Relaxed structures from a DFT study of interstitial O near the interface of amorphous SiO2 on amorphous InGaZnO4

They can include metastable forms and reference structures, such as a clean host or a free molecule. Learned potentials proposed many of the starting structures, and made any amorphous part.

A periodic cell (Ga40In40O301Si70Zn40, charge -1, net moment 1 μB), relaxed in HSE06:
491
Lattice="11 11 0 -11 11 0 0 0 26.3236" pbc="T T T"
O -6.229 10.314 0.002
O 7.642 9.951 0.15
Si -1.687 10.057 0.083
Si 9.331 10.063 0.09
O -3.378 9.963 0.161
O -1.233 11.53 0.375
O 9.76 11.538 0.405
O -4.273 12.896 0.387
O 6.716 12.89 0.397
O 1.551 7.486 0.502
O -6.34 14.764 0.547
O 4.639 14.76 0.53
O 1.564 18.48 0.524
Zn 0.438 5.789 0.589
Zn -2.134 13.136 0.576
Zn 8.851 13.142 0.597
O 2.126 13.478 0.64
Zn 0.459 16.777 0.587
O 2.184 2.504 0.712
Ga 6.295 11.143 0.687
Ga -4.718 11.161 0.705
O 2.2 10.429 0.761
O -8.852 10.465 0.798
In -5.599 5.795 0.932
In 5.41 5.792 0.93
O -1.467 6.041 0.988
O -1.447 17.036 0.973
O -4.334 7.443 1.108
O 6.67 7.443 1.115
O -1.012 9.025 1.159
O -0.989 20.027 1.162
In -2.374 7.585 1.892
Ga 0.922 8.665 1.929
Zn 3.014 14.817 1.905
In -2.352 18.573 1.885
Ga 0.932 19.693 1.937
Zn 2.994 3.881 1.985
In 1.905 11.953 2.117
O -1.941 3.223 2.173
O 1.049 4.73 2.193
In -9.1 12.008 2.186
O -1.934 14.202 2.161
O 1.078 15.708 2.183
O 6.078 10.739 2.441
O -4.946 10.799 2.464
O 4.32 5.395 2.676
Zn 4.643 9.329 2.748
Zn -6.387 9.411 2.707
O 4.31 16.393 2.669
O 2.693 8.402 2.842
O -8.283 8.476 2.833
Ga -0.31 3.605 2.87
Ga -0.297 14.593 2.858
O -0.065 7.455 3.091
O 0.76 10.223 3.07
O -10.252 10.251 3.11
O -0.008 18.45 3.103
O 0.446 12.967 3.245
O 3.214 13.353 3.211
O -5.001 13.845 3.19
O 6.014 13.844 3.17
O 0.44 1.999 3.305
O -7.496 10.954 3.327
O 3.554 10.84 3.362
O -7.882 13.543 3.442
Zn -3.136 13.514 3.469
Zn 7.875 13.525 3.496
O 8.204 8.54 3.644
O -2.837 8.577 3.646
Zn 3.684 18 3.732
Zn 3.651 6.964 3.775
Zn 7.46 10.287 3.829
Ga -5.447 15.509 3.811
Ga 5.546 15.499 3.805
O -3.997 5.621 3.916
Zn 0.781 5.894 3.93
Zn -3.593 10.328 3.86
In 5.092 12.15 3.938
O -3.982 16.602 3.922
Zn 0.859 16.855 3.91
In -5.98 12.223 4.007
Ga 2.234 9.817 4.145
O -5.857 8.237 4.219
Ga -8.759 9.865 4.154
O 8.567 11.843 4.224
O 5.14 8.178 4.281
O -2.445 11.866 4.267
O -0.659 4.516 4.502
O -0.695 15.553 4.451
In -0.363 0.603 4.648
In -0.358 11.644 4.646
Zn -4.169 7.422 4.829
Zn 6.853 7.402 4.839
In -1.059 8.179 4.779
In -1.014 19.114 4.807
O 2.402 6.111 4.953
Ga 2.61 13.088 4.957
O 2.426 17.267 4.98
O -4.863 10.91 5.243
O 6.202 10.859 5.233
Ga -8.463 13.206 5.171
O 1.734 11.507 5.324
O 1.872 14.686 5.323
In -2.615 4.963 5.393
O -9.27 11.558 5.389
O 4.738 15.588 5.449
In -2.593 15.961 5.409
O -6.25 15.577 5.468
O -3.708 14.183 5.607
O 7.311 14.167 5.564
O 2.617 8.992 5.708
O -8.327 9.057 5.71
O -0.456 9.859 5.7
O -0.413 20.815 5.708
O -2.422 6.974 5.817
O 4.248 12.843 5.797
O -2.433 17.976 5.82
Zn -5.973 9.367 5.935
O -6.771 12.878 5.899
Zn 5.061 9.339 5.978
O 0.177 7.028 6.11
Zn -0.05 14.694 6.224
O 0.224 18.016 6.192
O -0.889 1.842 6.304
Zn -0.154 3.645 6.335
O 1.846 3.555 6.264
Ga 3.136 4.968 6.308
In 7.918 12.245 6.346
O -0.842 12.909 6.314
Ga 3.074 15.933 6.281
In -3.054 12.286 6.384
Ga 1.882 7.528 6.539
Ga 1.984 18.52 6.492
Ga 5.635 14.553 6.741
Ga -5.355 14.542 6.757
O -4.805 7.996 6.881
O 6.209 7.972 6.98
In 1.969 10.502 7.227
O -1.556 4.799 7.282
In -9.006 10.479 7.254
O 1.519 15.312 7.31
O -1.57 15.803 7.317
O -2.861 10.494 7.406
O 8.204 10.492 7.418
O 3.28 17.465 7.404
O 2.979 6.372 7.467
Ga -0.998 6.633 7.514
O 4.205 10.221 7.53
O -4.417 4.951 7.63
Zn -1.002 9.831 7.574
O -6.754 10.168 7.577
Ga -6.522 11.991 7.641
Ga 4.423 12.066 7.597
O 6.111 12.822 7.552
O -4.898 12.854 7.606
Ga -0.917 17.593 7.602
Zn -0.943 20.791 7.579
O -4.429 15.928 7.697
Ga -3.514 8.825 7.887
Ga 7.543 8.841 7.881
O 4.057 14.817 7.89
O -7.03 14.888 7.904
Zn -5.723 6.647 8.011
O 2.655 12.356 8.062
O -1.811 8.127 8.248
O 1.594 8.63 8.185
O -8.283 12.265 8.173
O 1.615 19.585 8.162
Zn -0.664 1.636 8.334
O -1.772 19.105 8.276
Zn 5.691 6.656 8.409
O 0.284 10.958 8.421
Zn -0.633 12.681 8.361
O -2.546 13.234 8.429
O 8.462 13.24 8.408
Ga 2.364 3.02 8.462
O -10.688 10.955 8.456
Ga -3.066 4.053 8.587
Ga 2.303 14.079 8.572
Ga -3.022 15.056 8.593
O 0.531 3.249 8.744
O 0.348 6.169 8.794
O 0.368 17.116 8.914
O 0.488 14.027 9.228
In 2.273 6.988 9.413
Ga -4.229 12.527 9.402
Ga 6.761 12.498 9.355
In 2.288 17.981 9.406
O -6.638 7.66 9.52
O 4.331 7.676 9.513
O 6.823 9.148 9.57
O -4.161 9.163 9.589
In 4.715 9.668 9.642
O 4.968 11.759 9.643
Ga -0.242 4.68 9.658
In -6.256 9.642 9.714
O -5.997 11.742 9.689
Zn -6.198 15.106 9.823
Zn 4.857 15.169 9.799
Ga -0.236 15.609 9.782
O -2.072 4.883 9.925
O -4.4 14.337 9.934
O 6.622 14.3 9.905
Zn 0.907 9.681 9.98
O -2.074 15.885 9.967
Zn 0.913 20.664 10.016
O -7.909 14.032 10.255
O 3.156 14.053 10.291
O -4.717 17.172 10.436
O -4.761 6.001 10.54
O 3.482 5.58 10.576
O 3.438 16.601 10.577
O -8.152 10.14 10.747
O 2.841 10.16 10.74
O 7.62 11.724 10.783
O -3.361 11.772 10.832
In 8.315 9.709 10.879
In -2.672 9.767 10.872
O -0.708 10.4 10.856
O 10.278 10.358 10.863
In -7.845 12.136 11.014
In 3.163 12.154 11.045
O 1.365 8.018 11.099
O 1.376 19.021 11.113
Ga -3.092 5.804 11.237
Ga -3.086 16.856 11.23
O 0.508 4.966 11.327
Ga -6.227 6.748 11.307
Ga 4.767 6.762 11.319
O -1.244 2.486 11.449
O 0.52 15.992 11.432
Zn 2.346 4.301 11.525
O -1.264 13.532 11.548
Zn 2.362 15.302 11.554
O -2.026 7.226 11.688
O -2.029 18.283 11.678
In 7.722 13.631 11.781
In -3.286 13.694 11.823
Ga -0.416 0.89 11.873
Ga -0.41 11.932 11.877
O 1.282 1.575 12.003
O 1.291 12.598 12.046
O -6.259 8.497 12.072
O 4.726 8.492 12.091
In 0.11 6.907 12.345
O -5.29 13.514 12.368
O 5.72 13.483 12.355
In 0.124 17.914 12.372
Zn -0.486 3.843 12.621
O -3.341 4.579 12.607
O -3.436 15.662 12.593
In -8.307 8.909 12.732
In 2.682 8.921 12.724
Zn -0.449 14.86 12.706
O -3.438 9.51 12.78
O 7.551 9.5 12.795
O 4.559 5.725 13.084
O -7.389 12.145 13.085
O 3.617 12.14 13.113
O 4.558 16.712 13.09
O 2.179 6.863 13.386
O 9.935 11.034 13.44
O -1.065 11.051 13.435
O 2.188 17.866 13.414
O 2.458 4.178 13.458
Zn -2.502 7.92 13.498
Ga -5.245 9.213 13.524
Ga 5.745 9.202 13.54
O 2.46 15.178 13.493
Zn -2.5 18.919 13.52
Si 5.132 12.547 13.567
Si -5.88 12.554 13.559
O -0.74 5.495 13.673
O -0.615 8.39 13.697
O -5.066 11.148 13.684
O 5.932 11.134 13.704
Zn -3.082 11.22 13.739
O -0.818 16.529 13.694
O -0.614 19.379 13.725
O -9.63 10.109 13.774
O 1.368 10.113 13.776
Zn 7.913 11.193 13.764
Si 3.111 5.633 13.897
In 5.979 15.24 13.874
In -5.054 15.251 13.913
Si 3.122 16.631 13.918
In 1.907 2.082 13.997
In 1.916 13.087 14.032
O 8.233 13.079 14.02
O -0.143 2.685 14.15
O -2.779 13.107 14.056
Si -0.168 9.873 14.158
O -0.136 13.7 14.221
Si -0.161 20.865 14.169
O -4.308 7.808 14.417
O 6.698 7.797 14.429
O -6.905 9.226 14.525
O 4.087 9.215 14.54
O -5.88 13.56 14.794
O 5.152 13.566 14.79
Si -1.531 2.538 14.981
Si -1.54 13.551 15.024
Si -1.238 5.446 15.205
Si -1.256 16.459 15.242
O -2.333 6.637 15.434
O -1.903 4.016 15.546
O -4.65 5.341 15.502
O 3.408 5.644 15.489
O -4.656 16.346 15.535
O 3.419 16.657 15.509
O -2.338 17.651 15.515
Si -3.975 6.752 15.621
O -1.919 15.028 15.59
O -0.637 10.019 15.721
Si -3.981 17.758 15.653
O -0.629 21.017 15.73
O -8.884 13.005 15.968
O 2.124 13.027 16.002
Si -6.93 9.694 16.088
Si 4.058 9.697 16.097
O 0.057 16.67 16.144
O -1.27 1.54 16.224
O 0.036 5.681 16.154
O -5.611 10.6 16.303
O 5.385 10.593 16.309
O -1.283 12.541 16.256
O -8.241 10.514 16.52
O 2.752 10.529 16.519
O -3.098 10.76 16.512
O 7.903 10.767 16.5
Si -1.492 10.997 16.675
Si 9.51 11.004 16.668
Si 3.592 5.126 17.015
Si 3.607 16.127 17.027
O -4.329 7.41 17.051
O 6.64 7.433 17.066
O -6.764 8.458 17.099
O 4.205 8.472 17.124
Si -8.52 12 17.137
O 4.405 14.747 17.083
O -6.6 14.753 17.076
Si 2.482 12.007 17.159
Si -4.484 11.194 17.265
Si 6.516 11.187 17.267
O -4.682 12.793 17.406
O 6.32 12.785 17.416
O 2.098 4.955 17.638
Si 0.584 5.513 17.644
Si 0.594 16.511 17.641
O 2.114 15.967 17.656
Si -5.719 7.505 17.873
Si 5.249 7.512 17.887
Si -6.034 13.533 17.938
Si 4.97 13.53 17.948
O 4.449 6.122 17.968
O -7.208 12.426 18.006
O 3.799 12.421 18.026
O 4.477 17.118 17.975
O -1.052 10.745 18.2
O 9.937 10.759 18.196
O -9.719 11.927 18.218
O 1.287 11.925 18.243
O 0.57 7 18.292
O 0.556 18.001 18.282
O -0.397 4.55 18.504
O -0.39 15.54 18.489
O 6.464 10.539 18.749
O -4.539 10.557 18.752
Si -0.061 0.706 19.05
Si -0.063 11.699 19.06
O -0.9 2.066 19.289
O -5.251 8.088 19.32
O 5.723 8.082 19.338
O -0.905 13.06 19.293
O -5.647 14.089 19.417
O 5.358 14.088 19.424
O 2.601 8.115 19.615
O 2.594 19.119 19.596
Si 1.16 7.385 19.728
Si 1.154 18.388 19.714
Si -0.648 3.574 19.764
Si -0.649 14.573 19.753
Si -5.132 9.608 19.904
Si 5.867 9.605 19.911
O -6.658 9.959 20.335
O 3.12 3.996 20.446
O 4.346 9.963 20.359
O 0.172 8.395 20.508
O -10.702 11.031 20.463
O 0.287 11.028 20.478
O 3.125 14.993 20.466
O 0.168 19.398 20.5
O 1.357 6.03 20.572
O 1.359 17.031 20.551
O 0.655 3.524 20.703
O -1.888 4.094 20.687
O 0.655 14.527 20.692
Si -6.299 14.836 20.67
Si 4.708 14.835 20.677
O -1.893 15.106 20.664
O 5.259 5.346 20.87
Si -7.669 8.821 20.859
Si 3.335 8.822 20.879
O 5.267 16.345 20.867
Si 1.781 4.578 21.1
Si 1.776 15.583 21.095
O 6.74 9.771 21.249
Si 0.616 9.718 21.342
O -4.276 9.771 21.253
Si 0.618 20.722 21.33
O -6.95 7.649 21.728
O -8.815 9.571 21.714
O 2.184 9.574 21.726
O 4.05 7.648 21.75
O -6.039 13.986 22.017
O 4.979 13.986 22.022
Si -5.987 6.397 22.064
Si 5.018 6.396 22.071
Si -2.185 14.964 22.247
Si -2.177 3.948 22.27
O 6.482 6.949 22.414
O -4.526 6.952 22.419
O -3.466 14.031 22.504
O 7.553 14 22.524
O 1.931 4.728 22.692
O -0.168 9.798 22.728
O 1.905 15.756 22.687
O -0.166 20.812 22.715
O -2.102 8.019 22.823
Si 6.77 10.348 22.778
Si -4.238 10.354 22.778
O -2.096 19.034 22.831
O -4.909 11.822 22.88
O 6.083 11.809 22.886
O -0.844 3.417 23.008
O -2.472 5.393 22.988
Si -4.885 13.421 22.987
Si 6.122 13.407 22.994
O -0.857 14.422 22.977
O -2.457 16.409 22.974
O -2.656 10.586 23.084
O 8.348 10.597 23.093
Si -3.146 6.862 23.206
Si -3.139 17.873 23.204
O 4.382 5.558 23.331
O 4.367 16.563 23.318
Si -1.567 9.448 23.401
Si 9.444 9.463 23.405
O 6.126 9.329 23.823
O -4.893 9.352 23.835
Si 2.934 5.054 23.896
Si 2.92 16.06 23.887
O -5.206 13.891 24.505
O 5.797 13.881 24.509
Si -0.434 14.434 24.543
Si -0.435 3.447 24.578
O 2.383 6.33 24.737
O 0.735 13.341 24.736
O 2.972 14.674 24.735
O 2.38 17.332 24.746
O 0.738 2.368 24.828
O 2.979 3.685 24.772
O -3.414 6.899 24.811
O -3.402 17.899 24.811
O 2.858 9.063 25.037
O -1.322 9.374 24.983
O 2.99 11.905 25.036
O -1.287 20.4 24.984
O -8.163 9.079 25.076
O -8.015 11.922 25.088
O -0.113 4.939 25.165
O -0.099 15.915 25.155
O -1.863 3.178 25.332
O -1.859 14.166 25.306
Si 2.252 2.365 25.42
Si 2.238 13.343 25.357
In -2.304 5.263 25.647
In -4.802 8.441 25.628
In 6.205 8.434 25.626
In -2.284 16.255 25.632
Si 2.764 7.572 25.707
Si 2.762 18.575 25.718
Si 3.197 10.471 25.821
Si -7.833 10.483 25.872
Si -5.038 14.217 26.079
Si 5.951 14.208 26.083
O -6.684 7.282 26.192
O 4.313 7.279 26.2
O -4.127 4.546 26.32
O 4.803 10.313 26.261
O -4.111 15.552 26.308

A periodic cell (Ga40In40O301Si70Zn40, charge -2), relaxed in HSE06:
491
Lattice="11 11 0 -11 11 0 0 0 26.3236" pbc="T T T"
O -4.032 4.551 0.018
O -6.255 10.265 0.011
O -3.417 9.92 0.14
Si 9.325 10.116 0.099
O -4.153 15.533 0.077
O 7.637 9.986 0.171
O 9.753 11.594 0.401
O 6.713 12.907 0.402
O 1.581 7.499 0.508
O -4.501 12.885 0.483
O -6.429 14.856 0.529
O 4.711 14.855 0.506
O 1.592 18.475 0.544
Zn -2.166 2.193 0.576
Zn 0.471 5.812 0.554
O 2.488 13.461 0.622
Zn 0.477 16.775 0.632
O 2.167 2.467 0.697
Ga -4.741 11.138 0.695
Ga 6.267 11.163 0.704
O -8.874 10.417 0.812
O 2.164 10.382 0.75
Zn -1.363 13.057 0.774
O -1.422 6.105 0.914
In -5.536 5.807 0.96
In 5.409 5.825 0.973
O -1.411 17.141 1.004
O -4.271 7.432 1.083
O 6.668 7.482 1.147
O -1.004 9.166 1.128
O -0.982 20.098 1.174
In -2.302 7.656 1.837
Zn 3.012 3.874 1.944
Ga 0.981 8.78 1.894
In -2.353 18.652 1.893
Ga 0.956 19.747 1.905
Zn 3.022 14.879 1.959
In 1.954 12.006 2.079
O 0.104 12.819 2.058
O -1.953 3.249 2.174
O 1.053 4.738 2.164
In -9.094 12.005 2.195
O -1.891 14.404 2.152
O 1.134 15.723 2.213
O -4.952 10.75 2.468
O 6.029 10.795 2.458
O 4.309 5.426 2.709
Zn -6.388 9.388 2.744
Zn 4.603 9.399 2.727
O 4.336 16.427 2.693
Ga -0.311 3.623 2.856
O -8.266 8.479 2.862
O 2.702 8.478 2.856
Ga -0.173 14.479 2.926
O -0.048 7.522 3.034
O -10.239 10.287 3.112
O 0.754 10.284 3.14
O -0.001 18.544 3.1
Zn -3.147 13.528 3.188
O -5.017 13.862 3.218
O 5.974 13.856 3.205
O 0.431 2.018 3.301
O 3.496 10.934 3.303
O -7.485 10.948 3.365
O -7.889 13.537 3.412
O 3.112 13.5 3.391
Zn 7.833 13.507 3.443
O -2.836 8.574 3.613
O 8.164 8.597 3.661
Zn 0.803 5.941 3.849
Zn 3.649 7.016 3.776
Zn -3.525 10.356 3.795
Ga -5.464 15.525 3.835
Ga 5.547 15.524 3.825
Zn 3.645 17.992 3.782
O -3.985 5.621 3.919
Zn 7.364 10.334 3.851
O -4.027 16.651 3.929
Zn 0.787 16.913 3.86
In -5.946 12.204 4.009
In 4.939 12.254 4.025
O -2.433 11.945 4.112
Ga -8.769 9.867 4.172
Ga 2.234 9.905 4.203
O 8.529 11.866 4.229
O -5.866 8.225 4.296
O 5.135 8.238 4.261
O 0.618 13.572 4.426
O -0.725 15.717 4.444
O -0.642 4.561 4.476
In -0.386 0.631 4.635
In -0.356 11.701 4.584
In -1.047 8.204 4.742
Zn -4.143 7.424 4.807
In -1.056 19.161 4.79
O 2.39 6.138 4.941
Zn 6.829 7.433 4.851
O 2.389 17.136 4.97
Ga -8.459 13.199 5.142
Ga 2.363 13.246 5.123
O -4.761 10.925 5.254
O 6.113 10.942 5.256
In -2.601 15.978 5.346
In -2.588 4.972 5.373
O 1.766 11.457 5.429
O -9.293 11.566 5.389
O -6.271 15.579 5.485
O 4.758 15.615 5.484
O 7.285 14.211 5.607
O -8.409 9.024 5.725
O 2.68 8.985 5.709
O -0.611 9.928 5.654
O -3.754 14.245 5.676
O -0.477 20.862 5.704
O -2.406 6.986 5.798
O -2.451 17.998 5.844
O -6.784 12.836 5.876
O 4.112 12.911 5.884
Zn -5.891 9.345 5.98
Zn 5.015 9.34 5.967
O 0.183 7.09 6.096
Zn -0.154 14.571 6.077
O 1.845 3.551 6.231
O 0.163 18.069 6.159
O -0.917 1.893 6.281
Zn -0.138 3.678 6.3
Ga 3.114 4.968 6.293
In -3.119 12.284 6.3
In 7.891 12.277 6.335
Ga 3.146 15.992 6.33
O -1.023 12.802 6.376
Ga 1.9 7.535 6.515
O 1.89 14.591 6.494
Ga 1.88 18.529 6.529
Ga -5.339 14.584 6.78
Ga 5.655 14.594 6.782
O -4.762 7.979 6.979
O 6.191 7.991 6.969
In -9.022 10.498 7.246
O -1.535 4.826 7.277
In 2.002 10.498 7.291
O -1.593 15.801 7.295
O 8.157 10.535 7.427
O 2.967 6.367 7.46
Ga -0.992 6.681 7.49
Zn -1.025 9.943 7.537
O -6.745 10.173 7.544
O -2.909 10.594 7.527
O 3.006 17.412 7.472
Ga -1.007 17.618 7.534
O 4.239 10.204 7.564
Ga -6.52 12 7.626
Ga 4.447 12.038 7.58
O -4.91 12.875 7.608
O 6.093 12.866 7.58
Zn -0.979 20.836 7.578
O -4.372 4.97 7.684
O -4.47 15.965 7.768
Ga -3.48 8.89 7.906
Ga 7.517 8.869 7.869
O -7.047 14.883 7.903
O 4.059 14.911 7.944
O -1.778 8.188 8.231
O 1.601 8.633 8.187
O -8.276 12.257 8.189
O 1.595 19.649 8.219
Zn -0.66 1.674 8.301
O 2.729 12.271 8.264
O -1.799 19.144 8.272
Zn -5.297 6.656 8.401
Zn 5.687 6.676 8.414
O -10.713 11 8.431
Zn -0.673 12.704 8.352
O 8.462 13.246 8.423
Ga 2.352 14.057 8.406
Ga 2.371 3.014 8.473
O 0.288 10.989 8.453
O -2.556 13.271 8.515
Ga -3.026 4.049 8.594
Ga -3.025 15.077 8.586
O 0.545 3.271 8.737
O 0.346 6.202 8.786
O 0.353 17.168 8.814
O 0.538 14.207 8.887
In 2.286 6.988 9.404
Ga -4.196 12.522 9.383
Ga 6.774 12.502 9.383
In 2.284 17.979 9.417
O -6.645 7.656 9.514
O 4.337 7.672 9.513
Ga -0.218 4.707 9.644
O -4.169 9.105 9.62
O 6.832 9.149 9.578
In -6.261 9.641 9.682
In 4.737 9.661 9.677
O -5.984 11.727 9.681
O 5.024 11.741 9.693
Ga -0.229 15.675 9.679
Zn -6.192 15.104 9.805
Zn 4.811 15.091 9.838
O -2.049 4.886 9.935
O 6.622 14.321 9.923
Zn 0.882 9.651 9.965
O -4.414 14.333 9.955
O -2.062 15.904 9.955
Zn 0.917 20.646 9.974
O 3.102 14.061 10.244
O -7.9 14.024 10.263
O -4.705 6.138 10.45
O -4.694 17.199 10.465
O 3.496 5.576 10.571
O 3.475 16.593 10.599
O 2.839 10.134 10.733
O -8.143 10.129 10.752
O -3.377 11.747 10.85
O 7.67 11.74 10.807
In -2.68 9.745 10.879
In 8.338 9.705 10.863
O 10.304 10.343 10.852
O -0.716 10.358 10.87
In 3.122 12.145 10.933
In -7.824 12.125 11.007
O 1.373 8.008 11.096
O 1.385 19.007 11.115
Ga -3.065 5.836 11.222
Ga -3.067 16.855 11.233
O 0.535 4.975 11.316
Ga -6.22 6.749 11.319
Ga 4.778 6.754 11.325
O -1.218 2.498 11.448
O 0.515 15.986 11.354
Zn 2.372 4.298 11.528
O -1.249 13.509 11.482
Zn 2.347 15.292 11.522
O -2.002 7.247 11.688
O -2.006 18.279 11.684
Ga -0.401 0.886 11.847
In -3.277 13.691 11.786
In 7.753 13.669 11.778
Ga -0.42 11.904 11.861
O 1.295 1.572 12
O 1.277 12.584 11.994
O -6.254 8.483 12.084
O 4.736 8.493 12.08
In 0.13 6.904 12.349
O -5.275 13.515 12.386
O 5.751 13.507 12.358
In 0.129 17.903 12.357
Zn -0.419 3.831 12.614
O -3.383 4.627 12.578
Zn -0.441 14.841 12.641
O -3.399 15.649 12.593
In -8.304 8.911 12.721
In 2.69 8.933 12.701
O -3.433 9.49 12.797
O 7.559 9.497 12.777
O 3.617 12.144 13.022
O 4.571 5.714 13.082
O -7.378 12.139 13.084
O 4.577 16.707 13.087
O 2.196 6.864 13.386
O -1.061 11.041 13.434
O 9.941 11.037 13.417
O 2.198 17.858 13.402
O 2.462 4.176 13.463
Zn -2.485 7.914 13.513
Ga -5.238 9.198 13.528
Ga 5.753 9.206 13.525
Si 5.116 12.543 13.523
O 2.462 15.17 13.461
Zn -2.488 18.928 13.516
Si -5.87 12.545 13.565
O -0.737 5.483 13.659
O -0.595 8.38 13.709
O -5.062 11.136 13.68
O 5.928 11.138 13.674
Zn -3.083 11.216 13.713
Zn 7.912 11.215 13.692
O -0.764 16.5 13.676
O -0.598 19.379 13.713
O -9.622 10.117 13.771
O 1.377 10.122 13.767
Si 3.123 5.63 13.897
In -5.034 15.23 13.899
In 5.968 15.22 13.879
Si 3.126 16.619 13.898
In 1.921 2.061 13.998
O -2.765 13.095 14.021
In 1.927 13.059 13.982
O 8.241 13.094 14.004
O -0.125 2.678 14.155
Si -0.156 9.869 14.157
O -0.127 13.687 14.172
Si -0.156 20.868 14.152
O -4.305 7.784 14.421
O 6.701 7.804 14.423
O -6.9 9.221 14.523
O 4.092 9.214 14.523
O -5.872 13.547 14.803
O 5.095 13.546 14.763
Si -1.521 2.534 14.973
Si -1.524 13.536 14.986
Si -1.222 5.436 15.195
Si -1.242 16.437 15.213
O -2.319 6.626 15.431
O -1.89 4.01 15.544
O -4.628 5.31 15.505
O 3.425 5.643 15.488
O -4.65 16.34 15.515
O 3.419 16.635 15.491
O -2.328 17.634 15.459
Si -3.964 6.728 15.62
O -1.914 15.01 15.552
Si -3.97 17.75 15.63
O -0.62 10.015 15.72
O -0.634 21.015 15.71
O -8.885 12.992 15.974
O 2.105 12.974 15.96
O 0.061 5.668 16.134
Si -6.918 9.691 16.082
Si 4.068 9.677 16.084
O -1.278 1.531 16.214
O -1.268 12.536 16.229
O 0.042 16.64 16.155
O -5.602 10.602 16.291
O 5.389 10.579 16.299
O -8.229 10.507 16.521
O 2.753 10.49 16.519
O -3.087 10.76 16.5
O 7.902 10.752 16.511
Si -1.481 10.997 16.665
Si 9.507 10.994 16.656
Si 3.616 5.12 17.011
Si 3.599 16.118 17.015
O -4.319 7.38 17.053
O 6.671 7.411 17.057
O 4.232 8.444 17.099
O -6.744 8.455 17.09
Si -8.508 11.991 17.143
Si 2.474 11.977 17.133
O -6.581 14.744 17.073
O 4.4 14.74 17.074
Si -4.473 11.191 17.254
Si 6.514 11.178 17.262
O -4.668 12.788 17.407
O 6.315 12.778 17.39
O 2.122 4.948 17.633
Si 0.606 5.497 17.627
O 2.107 15.953 17.646
Si 0.58 16.481 17.651
Si -5.713 7.493 17.867
Si 5.279 7.499 17.876
Si -6.02 13.529 17.942
Si 4.962 13.513 17.927
O 4.478 6.109 17.967
O -7.195 12.423 18.007
O 3.792 12.405 17.991
O 4.467 17.114 17.958
O -1.051 10.738 18.191
O 9.951 10.738 18.177
O -9.698 11.901 18.232
O 1.29 11.901 18.231
O 0.58 6.982 18.279
O 0.529 17.974 18.285
O -0.372 4.521 18.475
O -0.387 15.507 18.517
O -4.531 10.543 18.734
O 6.449 10.549 18.752
Si -0.053 0.677 19.044
Si -0.052 11.671 19.064
O -0.884 2.043 19.273
O -5.25 8.083 19.313
O 5.745 8.081 19.323
O -0.887 13.032 19.31
O 5.349 14.05 19.41
O -5.631 14.085 19.419
O 2.612 8.083 19.614
O 2.567 19.121 19.563
Si -0.616 3.55 19.74
Si 1.169 7.357 19.719
Si 1.145 18.36 19.709
Si -0.644 14.541 19.787
Si -5.145 9.61 19.888
Si 5.862 9.6 19.911
O -6.682 9.959 20.282
O 4.336 9.94 20.352
O 3.163 3.995 20.49
O 0.177 8.364 20.496
O -10.725 10.991 20.457
O 0.299 10.988 20.477
O 3.116 14.921 20.477
O 1.393 16.998 20.521
O 0.159 19.352 20.517
O 1.361 5.998 20.553
O 0.696 3.49 20.668
O -1.852 4.078 20.658
O 0.656 14.504 20.73
Si -6.252 14.825 20.693
Si 4.705 14.805 20.663
O -1.878 15.049 20.717
Si -7.684 8.821 20.821
O 5.225 16.333 20.8
O 5.316 5.333 20.888
Si 3.341 8.789 20.882
Si 1.798 4.557 21.104
Si 1.788 15.558 21.106
O -4.314 9.801 21.244
Si 0.617 9.677 21.348
O 6.724 9.762 21.255
Si 0.605 20.688 21.333
O -6.956 7.647 21.676
O 4.075 7.622 21.745
O 2.184 9.528 21.733
O -8.821 9.56 21.695
Si -5.993 6.394 21.996
O -5.973 13.961 22.024
O 5.02 13.99 22.017
Si 5.039 6.371 22.096
Si -2.153 3.906 22.236
O -4.519 6.93 22.303
Si -2.147 14.934 22.311
O 6.482 6.927 22.504
O 7.597 13.927 22.464
O -3.414 13.986 22.584
O 1.903 4.728 22.697
O -2.107 7.936 22.684
O -0.178 9.733 22.732
O 1.927 15.778 22.689
O -0.167 20.779 22.721
Si -4.252 10.333 22.789
Si 6.772 10.339 22.785
O 6.079 11.798 22.901
O -2.107 19.013 22.894
O -0.815 3.397 22.975
O -2.495 5.336 22.954
O -4.888 11.81 22.959
Si -4.853 13.413 23.048
Si 6.159 13.398 22.986
O -2.441 16.39 22.978
Si -3.165 6.814 23.126
O -2.66 10.499 23.073
O 8.354 10.588 23.069
O -0.818 14.419 23.062
O 4.362 5.517 23.32
O 4.396 16.578 23.273
Si -3.123 17.827 23.279
Si -1.593 9.331 23.351
Si 9.438 9.452 23.421
O -4.93 9.303 23.801
O 6.139 9.331 23.846
Si 2.924 5.014 23.902
Si 2.975 16.046 23.873
O -5.212 13.932 24.537
O 5.881 13.918 24.494
Si -0.427 3.431 24.553
Si -0.376 14.479 24.626
O 3.095 14.627 24.646
O 2.961 3.62 24.735
O -3.45 6.869 24.725
O 0.719 2.326 24.813
O 2.399 6.281 24.774
O 2.442 17.282 24.781
O -1.442 9.088 24.931
O 0.819 13.414 24.855
O -3.382 17.841 24.883
O 2.867 9.032 25.012
O 2.984 11.844 24.989
O -1.294 20.447 24.998
O -0.086 4.921 25.133
O -8.174 9.039 25.072
O -8.045 11.867 25.09
O -0.057 15.976 25.193
O -1.864 3.189 25.291
Si 2.363 13.338 25.35
Si 2.231 2.315 25.407
O -1.739 14.163 25.468
In -2.268 5.3 25.59
In -4.807 8.418 25.608
In 6.233 8.427 25.641
Si 2.786 7.554 25.707
Si 2.788 18.544 25.739
Si 3.181 10.435 25.813
In -2.29 16.168 25.815
Si -7.848 10.434 25.881
O -1.333 11.496 26.103
Si -5.107 14.216 26.134
Si 6.008 14.253 26.072
O -6.656 7.284 26.221
O 4.335 7.285 26.195
Si -1.734 10.009 26.245
O 4.781 10.303 26.289
